Relaxed structures from a DFT study of Hf(NEtMe)4 adsorbed on bare α-MoO3(010)

They can include metastable forms and reference structures, such as a clean host or a free molecule. Learned potentials proposed many of the starting structures, and made any amorphous part.

A slab (C12H32HfMo18N4O54), relaxed in r2SCAN+rVV10 with the first 27 atoms held:
121
Lattice="11.0355 0 0 0 11.7096 0 0 0 30" pbc="T T F"
O 2.753 3.767 5
O 6.432 3.767 5
O 10.111 3.767 5
O 2.753 7.671 5
O 6.432 7.671 5
O 10.111 7.671 5
O 2.753 11.574 5
O 6.432 11.574 5
O 10.111 11.574 5
Mo 2.754 3.602 6.657
Mo 6.432 3.602 6.657
Mo 10.111 3.602 6.657
Mo 2.754 7.505 6.657
Mo 6.432 7.505 6.657
Mo 10.111 7.505 6.657
Mo 2.754 11.409 6.657
Mo 6.432 11.409 6.657
Mo 10.111 11.409 6.657
O 2.754 1.868 6.876
O 6.432 1.868 6.876
O 10.111 1.868 6.876
O 2.754 5.771 6.876
O 6.432 5.771 6.876
O 10.111 5.771 6.876
O 2.754 9.674 6.876
O 6.432 9.674 6.876
O 10.111 9.674 6.876
O 0.912 3.893 7.192
O 4.593 3.901 7.181
O 8.273 3.885 7.203
O 0.912 7.801 7.198
O 4.595 7.802 7.189
O 8.274 7.802 7.197
O 0.901 11.696 7.208
O 4.598 11.694 7.177
O 8.28 11.704 7.244
O 2.759 0.02 8.968
O 6.439 0.005 9.006
O 2.755 3.915 9.014
O 6.439 3.911 8.999
O 10.099 3.901 9.03
O 2.763 7.821 8.998
O 6.431 7.824 9.012
O 10.109 7.832 9.039
O 10.092 0.004 9.132
O 4.602 2.031 9.28
O 0.906 5.91 9.328
O 8.271 5.929 9.328
O 0.908 2.013 9.35
O 4.6 5.912 9.352
O 0.921 9.819 9.393
O 4.595 9.828 9.396
O 8.262 9.82 9.399
Mo 4.588 0.281 9.527
O 8.259 1.97 9.46
Mo 8.248 0.222 9.611
Mo 0.935 0.254 9.567
Mo 0.917 4.157 9.56
Mo 4.595 4.157 9.557
Mo 8.264 4.18 9.551
Mo 0.927 8.051 9.559
Mo 4.594 8.064 9.565
Mo 8.268 8.052 9.573
O 1.082 0.133 11.232
O 4.548 0.202 11.195
O 0.931 4.029 11.229
O 4.611 3.987 11.221
O 8.227 4.055 11.221
O 0.984 7.856 11.22
O 4.584 7.878 11.229
O 8.237 7.882 11.241
O 8.113 0.037 11.334
H 10.137 2.55 12.004
H 10.332 10.419 11.999
H 10.363 0.871 12.52
H 10.269 8.745 12.527
H 4.872 10.022 12.476
C 10.097 1.872 12.866
H 6.484 9.524 12.926
C 10.3 9.779 12.885
H 1.412 9.724 13.094
C 5.57 9.999 13.319
H 3.914 0.33 13.416
N 8.799 1.884 13.493
H 8.838 3.965 13.493
Hf 7.871 0.026 13.602
H 10.889 2.197 13.557
H 6.436 3.258 13.574
N 9.093 10.055 13.637
C 0.543 9.987 13.698
N 5.883 11.372 13.72
H 8.369 8.079 13.76
H 0.644 11.03 14.005
C 8.512 3.142 14.14
H 4.884 8.099 14.062
C 4.718 0.401 14.156
H 4.957 1.456 14.285
C 8.665 8.91 14.414
C 4.984 9.123 14.422
C 7.045 3.304 14.48
H 0.544 9.358 14.591
H 3.991 9.469 14.713
H 6.865 4.269 14.957
H 4.32 0.026 15.109
H 9.124 3.219 15.058
H 9.471 8.543 15.063
H 7.823 9.167 15.06
H 6.715 2.525 15.173
H 5.617 9.12 15.314
H 10.097 0.71 15.419
N 8.108 0.197 15.707
C 9.414 0.518 16.248
H 6.12 11.689 16.301
H 10.078 10.201 16.604
C 7.115 0.027 16.735
H 9.34 1.456 16.825
C 10.016 11.146 17.145
H 7.272 10.807 17.304
H 11.025 11.437 17.442
H 7.153 0.848 17.468
H 9.432 10.991 18.052

A slab (C12H32HfMo18N4O54), relaxed in r2SCAN+rVV10 with the first 27 atoms held:
121
Lattice="11.0355 0 0 0 11.7096 0 0 0 30" pbc="T T F"
O 2.753 3.767 5
O 6.432 3.767 5
O 10.111 3.767 5
O 2.753 7.671 5
O 6.432 7.671 5
O 10.111 7.671 5
O 2.753 11.574 5
O 6.432 11.574 5
O 10.111 11.574 5
Mo 2.754 3.602 6.657
Mo 6.432 3.602 6.657
Mo 10.111 3.602 6.657
Mo 2.754 7.505 6.657
Mo 6.432 7.505 6.657
Mo 10.111 7.505 6.657
Mo 2.754 11.409 6.657
Mo 6.432 11.409 6.657
Mo 10.111 11.409 6.657
O 2.754 1.868 6.876
O 6.432 1.868 6.876
O 10.111 1.868 6.876
O 2.754 5.771 6.876
O 6.432 5.771 6.876
O 10.111 5.771 6.876
O 2.754 9.674 6.876
O 6.432 9.674 6.876
O 10.111 9.674 6.876
O 0.917 3.888 7.203
O 4.591 3.892 7.195
O 8.273 3.896 7.188
O 0.916 7.806 7.198
O 4.591 7.801 7.196
O 8.271 7.796 7.185
O 0.923 11.703 7.237
O 4.579 11.699 7.207
O 8.276 11.702 7.178
O 6.433 0.017 8.96
O 10.122 0.01 8.997
O 2.748 3.903 9.038
O 6.438 3.916 9.01
O 10.114 3.91 9.008
O 2.746 7.83 9.027
O 6.437 7.818 9.021
O 10.114 7.822 9.006
O 2.731 0.011 9.132
O 8.279 2.016 9.345
O 0.916 5.923 9.327
O 4.582 5.915 9.331
O 8.277 9.82 9.315
O 0.907 1.992 9.41
O 4.589 2.01 9.369
O 8.28 5.921 9.373
O 0.905 9.833 9.429
O 4.59 9.819 9.374
Mo 8.264 0.255 9.52
Mo 0.889 0.248 9.606
Mo 4.614 0.248 9.568
Mo 0.91 4.18 9.556
Mo 4.602 4.162 9.559
Mo 8.274 4.162 9.568
Mo 0.909 8.065 9.566
Mo 4.598 8.055 9.566
Mo 8.274 8.069 9.567
O 4.77 0.105 11.23
O 8.215 0.075 11.179
O 0.868 4.046 11.227
O 4.652 4.043 11.229
O 8.275 4 11.233
O 0.884 7.855 11.226
O 4.607 7.887 11.23
O 8.291 7.963 11.236
O 0.743 0.135 11.329
H 2.931 1.529 11.982
H 2.858 9.502 11.991
H 2.844 3.198 12.523
H 2.967 11.179 12.534
H 8.166 1.687 12.897
C 2.856 2.16 12.871
C 2.794 10.155 12.871
H 4.989 2.217 13.177
H 9.752 2.344 13.255
H 7.628 11.208 13.338
H 1.712 7.951 13.454
H 3.637 9.89 13.528
N 1.521 10.025 13.543
Hf 0.503 0.092 13.607
C 8.991 1.644 13.616
N 1.613 1.875 13.557
N 9.52 0.292 13.707
C 4.097 1.943 13.741
H 10.333 8.359 13.681
H 8.861 10.022 13.692
H 1.067 3.894 13.754
H 4.187 0.897 14.041
C 8.491 11.008 13.983
C 1.366 8.723 14.152
C 1.18 2.991 14.367
H 8.614 2.024 14.578
H 4.056 2.562 14.639
C 10.974 8.429 14.562
H 0.228 2.786 14.857
H 2.036 8.658 15.028
H 10.914 7.479 15.096
H 1.907 3.218 15.162
H 10.584 9.209 15.224
C 8.029 10.965 15.439
H 7.224 10.236 15.549
H 2.681 11.119 15.535
N 0.765 0.18 15.715
H 7.646 0.225 15.767
H 8.844 10.677 16.105
H 10.046 1.228 16.157
C 2.033 11.523 16.315
H 2.524 0.719 16.71
C 10.935 0.845 16.654
H 1.353 9.622 17.109
H 0.421 1.678 17.152
C 1.911 10.497 17.446
H 10.595 0.169 17.452
H 2.904 10.173 17.759
H 1.405 10.913 18.318

A slab (C12H32HfMo18N4O54), relaxed in r2SCAN+rVV10 with the first 27 atoms held:
121
Lattice="11.0355 0 0 0 11.7096 0 0 0 30" pbc="T T F"
O 2.753 3.767 5
O 6.432 3.767 5
O 10.111 3.767 5
O 2.753 7.671 5
O 6.432 7.671 5
O 10.111 7.671 5
O 2.753 11.574 5
O 6.432 11.574 5
O 10.111 11.574 5
Mo 2.754 3.602 6.657
Mo 6.432 3.602 6.657
Mo 10.111 3.602 6.657
Mo 2.754 7.505 6.657
Mo 6.432 7.505 6.657
Mo 10.111 7.505 6.657
Mo 2.754 11.409 6.657
Mo 6.432 11.409 6.657
Mo 10.111 11.409 6.657
O 2.754 1.868 6.876
O 6.432 1.868 6.876
O 10.111 1.868 6.876
O 2.754 5.771 6.876
O 6.432 5.771 6.876
O 10.111 5.771 6.876
O 2.754 9.674 6.876
O 6.432 9.674 6.876
O 10.111 9.674 6.876
O 4.595 0.005 7.19
O 0.922 3.894 7.201
O 4.592 3.902 7.237
O 8.266 3.895 7.197
O 0.917 7.794 7.192
O 4.594 7.781 7.205
O 8.268 7.792 7.194
O 0.914 11.702 7.18
O 8.27 11.707 7.188
O 2.75 0.021 8.981
O 6.431 0.02 9.012
O 10.112 0.01 9.011
O 6.417 3.907 9.047
O 10.104 3.926 8.999
O 2.761 7.804 9.024
O 6.425 7.803 9.04
O 10.111 7.818 9.001
O 2.78 3.911 9.064
O 4.596 9.834 9.246
O 0.916 2.011 9.328
O 0.924 9.819 9.349
O 8.257 9.826 9.31
O 4.596 2.017 9.394
O 8.267 2.014 9.352
O 0.923 5.909 9.383
O 8.261 5.917 9.401
Mo 4.583 0.253 9.524
O 4.598 5.886 9.523
Mo 0.915 0.253 9.559
Mo 8.276 0.256 9.554
Mo 0.91 4.14 9.558
Mo 4.6 4.134 9.625
Mo 8.276 4.154 9.572
Mo 0.911 8.06 9.564
Mo 4.59 8.106 9.55
Mo 8.281 8.077 9.556
O 4.53 0.012 11.178
O 0.937 0.13 11.227
O 8.299 0.092 11.221
O 0.85 3.954 11.22
O 8.316 3.966 11.236
O 0.886 7.932 11.232
O 8.35 7.988 11.225
O 4.567 8.072 11.226
O 4.635 3.908 11.348
H 2.156 5.982 11.981
H 5.911 6.156 11.966
H 7.598 6.1 12.44
H 6.308 0.667 12.5
H 3.838 6.225 12.483
C 2.84 5.973 12.842
C 6.576 6.116 12.834
H 6.803 2.287 12.933
H 6.633 8.261 13.087
C 6.323 1.378 13.331
H 1.435 2.346 13.409
H 0.744 4.75 13.418
H 4.312 11.422 13.445
N 2.821 4.694 13.506
H 2.511 6.787 13.504
Hf 4.655 3.712 13.626
N 6.335 4.888 13.571
N 4.949 1.694 13.717
H 8.354 4.292 13.709
C 6.38 7.378 13.674
H 5.341 7.473 13.999
H 8.219 0.714 14.109
C 1.532 4.389 14.088
C 4.208 0.535 14.159
H 3.146 0.764 14.246
C 1.347 2.907 14.342
C 7.488 4.491 14.354
C 7.187 0.802 14.45
H 7.023 7.367 14.556
H 6.847 11.515 14.734
H 0.36 2.709 14.762
H 7.274 3.596 14.941
H 1.413 4.951 15.029
H 4.559 0.167 15.134
H 2.085 2.533 15.056
H 7.777 5.276 15.068
H 7.162 1.436 15.341
N 4.586 3.928 15.744
H 5.464 5.81 15.727
H 3.052 6.256 15.927
H 3.999 1.969 16.208
C 4.872 5.192 16.402
C 4.194 2.92 16.696
C 3.623 5.975 16.812
H 3.294 3.207 17.259
H 5.487 5 17.295
H 3.914 6.887 17.337
H 4.989 2.761 17.443
H 2.974 5.4 17.473

A slab (C12H32HfMo18N4O54), relaxed in r2SCAN+rVV10 with the first 27 atoms held:
121
Lattice="11.0355 0 0 0 11.7096 0 0 0 30" pbc="T T F"
O 2.753 3.767 5
O 6.432 3.767 5
O 10.111 3.767 5
O 2.753 7.671 5
O 6.432 7.671 5
O 10.111 7.671 5
O 2.753 11.574 5
O 6.432 11.574 5
O 10.111 11.574 5
Mo 2.754 3.602 6.657
Mo 6.432 3.602 6.657
Mo 10.111 3.602 6.657
Mo 2.754 7.505 6.657
Mo 6.432 7.505 6.657
Mo 10.111 7.505 6.657
Mo 2.754 11.409 6.657
Mo 6.432 11.409 6.657
Mo 10.111 11.409 6.657
O 2.754 1.868 6.876
O 6.432 1.868 6.876
O 10.111 1.868 6.876
O 2.754 5.771 6.876
O 6.432 5.771 6.876
O 10.111 5.771 6.876
O 2.754 9.674 6.876
O 6.432 9.674 6.876
O 10.111 9.674 6.876
O 0.915 3.897 7.192
O 4.592 3.898 7.19
O 8.272 3.9 7.196
O 0.916 7.801 7.194
O 4.596 7.802 7.203
O 8.269 7.797 7.203
O 0.914 11.7 7.195
O 4.593 11.699 7.199
O 8.27 11.701 7.197
O 2.751 0.005 9.019
O 6.426 0.002 9.041
O 10.112 0.002 9.024
O 2.753 3.91 9.033
O 6.433 3.908 9.011
O 10.108 3.907 9.018
O 2.755 7.812 9.018
O 10.114 7.814 9.001
O 6.439 7.814 9.053
O 0.913 2.023 9.343
O 4.593 2.026 9.333
O 8.271 2.01 9.324
O 0.911 5.918 9.332
O 4.596 5.92 9.336
O 8.27 9.831 9.35
O 8.272 5.918 9.396
O 0.915 9.819 9.389
O 4.595 9.821 9.407
Mo 0.912 0.277 9.566
Mo 4.584 0.282 9.568
Mo 8.27 0.27 9.564
Mo 0.911 4.172 9.566
Mo 4.594 4.174 9.564
Mo 8.269 4.163 9.558
Mo 0.919 8.066 9.562
Mo 4.592 8.066 9.575
Mo 8.287 8.083 9.559
O 0.917 0.146 11.233
O 8.284 0.138 11.235
O 4.548 0.167 11.236
O 0.892 4.038 11.233
O 4.615 4.032 11.229
O 8.258 3.952 11.217
O 0.91 7.868 11.224
O 4.557 7.866 11.237
O 8.373 7.946 11.228
H 6.895 6.121 12.244
H 5.693 10.057 12.166
H 9.381 5.976 12.479
H 10.154 10.562 12.568
H 6.773 8.803 12.716
H 10.271 8.826 12.823
C 6.303 9.748 13.012
H 1.47 9.807 12.965
H 7.08 10.502 13.152
C 6.827 6.093 13.342
C 10.377 9.793 13.323
H 6.645 5.045 13.618
C 9.208 5.834 13.558
H 5.958 6.68 13.644
H 9.001 4.761 13.676
C 0.784 9.956 13.799
H 0.279 5.646 13.932
N 8.039 6.591 13.962
H 4.596 8.922 14.036
H 8.979 0.215 14.143
H 10.712 7.261 14.239
H 0.963 10.955 14.199
C 10.463 6.199 14.33
C 5.45 9.582 14.256
N 9.399 9.872 14.396
H 5.019 10.555 14.539
H 1.016 9.222 14.575
C 9.236 11.207 14.935
Hf 8.13 8.376 14.997
H 10.36 5.966 15.392
N 6.228 9.043 15.36
H 10.149 11.57 15.425
H 8.431 11.226 15.678
H 4.574 8.41 16.508
C 5.482 9.024 16.597
H 7.746 6.044 16.788
N 8.771 7.871 16.858
H 5.157 10.034 16.887
H 10.085 9.462 17.083
H 6.088 8.615 17.407
C 8.333 6.642 17.49
C 9.631 8.684 17.703
H 9.193 6.034 17.808
H 10.46 8.062 18.077
H 7.712 6.819 18.378
H 8.11 9.983 18.534
C 8.916 9.335 18.885
H 9.616 9.942 19.463
H 8.486 8.594 19.56

A slab (C12H32HfMo18N4O54), relaxed in r2SCAN+rVV10 with the first 27 atoms held:
121
Lattice="11.0355 0 0 0 11.7096 0 0 0 30" pbc="T T F"
O 2.753 3.767 5
O 6.432 3.767 5
O 10.111 3.767 5
O 2.753 7.671 5
O 6.432 7.671 5
O 10.111 7.671 5
O 2.753 11.574 5
O 6.432 11.574 5
O 10.111 11.574 5
Mo 2.754 3.602 6.657
Mo 6.432 3.602 6.657
Mo 10.111 3.602 6.657
Mo 2.754 7.505 6.657
Mo 6.432 7.505 6.657
Mo 10.111 7.505 6.657
Mo 2.754 11.409 6.657
Mo 6.432 11.409 6.657
Mo 10.111 11.409 6.657
O 2.754 1.868 6.876
O 6.432 1.868 6.876
O 10.111 1.868 6.876
O 2.754 5.771 6.876
O 6.432 5.771 6.876
O 10.111 5.771 6.876
O 2.754 9.674 6.876
O 6.432 9.674 6.876
O 10.111 9.674 6.876
O 4.594 0.004 7.189
O 8.271 -0.001 7.186
O 0.92 3.89 7.199
O 4.593 3.904 7.238
O 8.264 3.897 7.196
O 0.917 7.792 7.192
O 4.595 7.786 7.205
O 8.268 7.792 7.193
O 0.915 11.699 7.185
O 2.762 0.022 8.993
O 6.43 0.015 9.008
O 10.105 0.015 9.012
O 2.783 3.912 9.046
O 6.416 3.911 9.048
O 10.095 3.928 9.001
O 2.768 7.808 9.015
O 6.425 7.802 9.041
O 10.104 7.817 9.003
O 0.915 2.001 9.343
O 8.256 2.018 9.349
O 4.603 9.838 9.279
O 8.251 9.83 9.303
O 4.606 2.025 9.385
O 0.925 5.896 9.378
O 8.251 5.919 9.414
O 0.922 9.804 9.364
Mo 4.588 0.264 9.533
O 4.601 5.889 9.48
Mo 4.587 8.107 9.547
Mo 0.916 0.225 9.571
Mo 8.278 0.263 9.551
Mo 0.906 4.113 9.559
Mo 4.592 4.141 9.599
Mo 8.276 4.158 9.577
Mo 0.912 8.03 9.57
Mo 8.282 8.086 9.555
O 4.547 0.043 11.191
O 0.933 0.114 11.239
O 8.308 0.095 11.218
O 0.869 3.959 11.225
O 8.324 3.962 11.241
O 0.894 7.902 11.238
O 4.541 8.023 11.223
O 8.36 8.002 11.224
O 4.58 3.931 11.327
H 5.967 6.172 11.915
H 2.233 5.998 12.029
H 7.636 6.065 12.435
H 6.341 0.55 12.631
H 3.852 6.197 12.71
C 6.605 6.106 12.802
H 6.945 2.147 13.002
C 2.819 5.933 12.954
H 6.7 8.248 13.076
H 1.178 2.379 13.161
C 6.385 1.302 13.425
H 0.662 4.84 13.442
N 2.72 4.601 13.513
N 6.308 4.869 13.509
H 4.295 11.489 13.516
Hf 4.645 3.715 13.563
H 2.426 6.701 13.63
C 6.42 7.363 13.648
N 5.023 1.739 13.729
H 8.287 4.165 13.751
H 5.378 7.479 13.958
H 3.119 0.934 14.121
C 1.07 2.851 14.137
C 1.407 4.327 14.06
C 4.171 0.649 14.168
H 8.175 0.495 14.306
C 7.409 4.437 14.352
H 0.034 2.725 14.456
H 7.047 7.334 14.543
C 7.151 0.721 14.608
H 1.698 2.326 14.857
H 7.125 3.567 14.951
H 6.698 11.501 14.955
H 1.34 4.788 15.06
H 7.712 5.221 15.06
H 4.394 0.332 15.196
H 7.18 1.418 15.45
N 4.389 4.109 15.673
H 5.482 5.864 15.675
H 3.071 6.545 15.809
H 3.532 2.252 16.119
C 4.792 5.338 16.333
C 3.622 3.251 16.542
H 2.609 3.638 16.721
C 3.635 6.266 16.7
H 4.027 7.179 17.151
H 5.339 5.071 17.251
H 2.95 5.809 17.413
H 4.109 3.168 17.523

A slab (C12H32HfMo18N4O54, net moment 2 μB), relaxed in r2SCAN+rVV10 with the first 27 atoms held:
121
Lattice="11.0355 0 0 0 11.7096 0 0 0 30" pbc="T T F"
O 2.753 3.767 5
O 6.432 3.767 5
O 10.111 3.767 5
O 2.753 7.671 5
O 6.432 7.671 5
O 10.111 7.671 5
O 2.753 11.574 5
O 6.432 11.574 5
O 10.111 11.574 5
Mo 2.754 3.602 6.657
Mo 6.432 3.602 6.657
Mo 10.111 3.602 6.657
Mo 2.754 7.505 6.657
Mo 6.432 7.505 6.657
Mo 10.111 7.505 6.657
Mo 2.754 11.409 6.657
Mo 6.432 11.409 6.657
Mo 10.111 11.409 6.657
O 2.754 1.868 6.876
O 6.432 1.868 6.876
O 10.111 1.868 6.876
O 2.754 5.771 6.876
O 6.432 5.771 6.876
O 10.111 5.771 6.876
O 2.754 9.674 6.876
O 6.432 9.674 6.876
O 10.111 9.674 6.876
O 0.911 3.888 7.194
O 4.593 3.902 7.179
O 8.274 3.886 7.201
O 0.912 7.797 7.201
O 4.595 7.805 7.188
O 8.274 7.804 7.194
O 0.901 11.691 7.211
O 4.598 11.695 7.175
O 8.28 11.708 7.247
O 2.772 0.022 8.971
O 6.438 0.001 9.002
O 2.765 3.913 9.017
O 6.442 3.905 8.994
O 10.086 3.898 9.036
O 2.774 7.823 8.998
O 6.431 7.817 9.006
O 10.099 7.83 9.042
O 10.079 0.002 9.131
O 4.617 2.035 9.277
O 0.905 5.89 9.338
O 4.611 5.915 9.346
O 8.263 5.936 9.327
O 0.906 1.994 9.361
O 0.918 9.803 9.399
O 4.609 9.833 9.404
O 8.25 9.819 9.375
Mo 4.587 0.291 9.53
O 8.245 1.972 9.471
Mo 0.939 0.217 9.576
Mo 8.25 0.228 9.599
Mo 0.916 4.119 9.572
Mo 4.593 4.165 9.554
Mo 8.263 4.193 9.551
Mo 0.928 8.016 9.567
Mo 4.594 8.072 9.561
Mo 8.269 8.062 9.566
O 1.087 0.107 11.24
O 4.538 0.218 11.2
O 0.94 4.008 11.24
O 4.606 3.994 11.219
O 8.227 4.065 11.221
O 0.993 7.838 11.229
O 4.578 7.873 11.225
O 8.242 7.903 11.237
O 8.12 0.005 11.322
H 10.1 2.543 12.02
H 10.406 10.427 12.04
H 4.939 10.037 12.412
H 10.351 0.865 12.517
H 10.358 8.743 12.542
C 10.074 1.859 12.877
H 6.55 9.536 12.857
C 10.365 9.772 12.914
H 1.467 9.774 13.149
C 5.626 9.983 13.263
H 3.923 0.25 13.504
N 8.776 1.843 13.516
H 8.73 3.927 13.5
Hf 7.893 0.006 13.557
H 10.87 2.178 13.567
N 9.126 10.014 13.628
H 6.373 3.141 13.702
H 8.494 8.011 13.686
N 5.917 11.34 13.732
C 0.586 9.987 13.755
H 4.938 8.043 13.888
H 0.651 11.021 14.103
C 4.747 0.324 14.223
C 8.476 3.098 14.17
C 5.032 9.044 14.309
H 4.961 1.381 14.372
C 8.688 8.849 14.367
C 7.022 3.204 14.58
H 0.599 9.321 14.62
H 4.034 9.372 14.605
H 7.779 9.06 14.931
H 9.127 3.212 15.057
H 6.825 4.157 15.073
H 9.453 8.523 15.085
H 5.648 8.988 15.209
H 4.389 11.623 15.178
H 6.751 2.407 15.28
H 10.048 0.903 15.469
N 8.188 0.027 15.706
C 9.428 0.518 16.279
H 6.299 11.071 16.278
H 10.41 10.312 16.461
C 7.291 11.207 16.701
H 9.19 1.371 16.936
H 7.636 10.233 17.079
C 10.215 11.191 17.077
H 0.138 11.615 17.378
H 7.23 0.166 17.572
H 9.69 10.876 17.98

A slab (C12H32HfMo18N4O54), relaxed in r2SCAN+rVV10 with the first 27 atoms held:
121
Lattice="11.0355 0 0 0 11.7096 0 0 0 30" pbc="T T F"
O 2.753 3.767 5
O 6.432 3.767 5
O 10.111 3.767 5
O 2.753 7.671 5
O 6.432 7.671 5
O 10.111 7.671 5
O 2.753 11.574 5
O 6.432 11.574 5
O 10.111 11.574 5
Mo 2.754 3.602 6.657
Mo 6.432 3.602 6.657
Mo 10.111 3.602 6.657
Mo 2.754 7.505 6.657
Mo 6.432 7.505 6.657
Mo 10.111 7.505 6.657
Mo 2.754 11.409 6.657
Mo 6.432 11.409 6.657
Mo 10.111 11.409 6.657
O 2.754 1.868 6.876
O 6.432 1.868 6.876
O 10.111 1.868 6.876
O 2.754 5.771 6.876
O 6.432 5.771 6.876
O 10.111 5.771 6.876
O 2.754 9.674 6.876
O 6.432 9.674 6.876
O 10.111 9.674 6.876
O 0.914 3.89 7.197
O 4.591 3.896 7.188
O 8.272 3.904 7.197
O 0.915 7.794 7.201
O 4.595 7.802 7.202
O 8.27 7.796 7.204
O 0.914 11.693 7.199
O 4.594 11.699 7.197
O 8.271 11.703 7.194
O 2.766 0.01 9.023
O 6.428 0.003 9.024
O 10.101 0.01 9.019
O 2.766 3.921 9.045
O 6.435 3.911 8.996
O 10.091 3.918 9.017
O 2.764 7.819 9.032
O 6.443 7.815 9.032
O 10.094 7.819 8.999
O 8.257 2.014 9.324
O 4.615 5.92 9.332
O 8.259 9.835 9.326
O 0.913 2 9.366
O 4.608 2.026 9.351
O 0.907 5.894 9.353
O 8.257 5.923 9.425
O 0.912 9.789 9.41
O 4.612 9.813 9.415
Mo 8.273 0.274 9.549
Mo 8.267 4.162 9.55
Mo 8.281 8.093 9.541
Mo 0.915 0.222 9.578
Mo 4.588 0.277 9.568
Mo 0.908 4.114 9.583
Mo 4.594 4.17 9.565
Mo 0.912 8.005 9.577
Mo 4.588 8.055 9.573
O 0.913 0.114 11.248
O 4.561 0.149 11.239
O 8.293 0.12 11.223
O 8.251 3.932 11.215
O 4.631 4.047 11.236
O 0.87 7.83 11.246
O 4.576 7.851 11.24
O 8.35 7.983 11.227
O 0.87 4.01 11.254
H 7.038 5.989 12.22
H 9.769 6.191 12.18
H 5.688 10.053 12.163
H 10.305 10.358 12.379
H 6.669 8.705 12.64
H 10.294 8.734 13.015
H 1.557 9.602 12.969
C 6.333 9.7 12.964
H 7.186 10.387 13.001
H 9.338 4.813 13.163
C 9.579 5.878 13.22
C 7.156 5.993 13.312
C 10.47 9.789 13.304
H 9.262 0.438 13.598
H 7.138 4.944 13.623
H 0.606 5.535 13.618
H 6.314 6.534 13.747
N 8.412 6.614 13.656
C 0.882 9.935 13.757
H 1.113 10.979 13.972
C 10.826 6.111 14.055
H 0.099 7.156 14.066
H 4.704 8.996 14.186
C 5.595 9.634 14.288
N 9.478 10.175 14.304
C 9.384 11.599 14.541
H 5.236 10.638 14.558
Hf 8.322 8.591 14.67
H 1.073 9.342 14.655
H 10.28 0.278 15.041
H 10.673 5.784 15.085
H 8.525 0.102 15.18
N 6.482 9.118 15.325
H 7.528 6.453 16.4
N 9.088 7.869 16.391
H 10.838 8.967 16.556
C 5.865 9.112 16.632
H 4.983 8.455 16.661
H 5.527 10.118 16.916
H 9.064 5.858 17.048
C 8.405 6.735 16.992
C 10.195 8.361 17.196
H 6.571 8.771 17.389
H 10.795 7.509 17.55
H 8.051 6.951 18.007
H 9.192 10.079 18.034
C 9.742 9.204 18.386
H 10.604 9.547 18.961
H 9.095 8.642 19.061

The free adsorbate (C12H32HfN4), relaxed in r2SCAN+rVV10:
49
C12H32HfN4
Hf 0.01 -0.111 -0.346
C 2.178 -3.464 0.259
C 1.863 -2.539 -0.916
N 0.509 -2.015 -0.912
C -0.483 -3.008 -1.274
H 2.027 -2.937 1.204
H 1.533 -4.345 0.259
H 3.212 -3.811 0.216
H 2.051 -3.075 -1.861
H 2.567 -1.7 -0.903
H -1.471 -2.544 -1.352
H -0.255 -3.468 -2.247
H -0.566 -3.823 -0.541
C 1.576 3.704 -1.008
C 1.538 2.338 -1.689
N 1.491 1.219 -0.767
C 2.731 1.007 -0.043
H 2.471 3.827 -0.397
H 0.703 3.829 -0.364
H 1.573 4.504 -1.752
H 0.653 2.293 -2.331
H 2.411 2.239 -2.353
H 3.573 0.802 -0.721
H 2.639 0.145 0.631
H 3.01 1.861 0.587
C -3.466 0.421 0.398
C -3.114 0.562 -1.069
N -1.71 0.334 -1.328
C -1.415 0.337 -2.752
H -2.892 1.119 1.008
H -3.246 -0.587 0.756
H -4.528 0.614 0.557
H -3.715 -0.151 -1.659
H -3.406 1.563 -1.426
H -0.352 0.12 -2.935
H -1.629 1.308 -3.22
H -1.99 -0.431 -3.291
C -0.826 1.639 3.359
C 0.26 0.881 2.601
N -0.238 -0.125 1.677
C -0.825 -1.27 2.346
H -0.379 2.366 4.041
H -1.448 0.967 3.953
H -1.474 2.177 2.664
H 0.94 0.408 3.33
H 0.86 1.602 2.036
H -1.754 -1.023 2.878
H -0.13 -1.708 3.078
H -1.067 -2.052 1.62
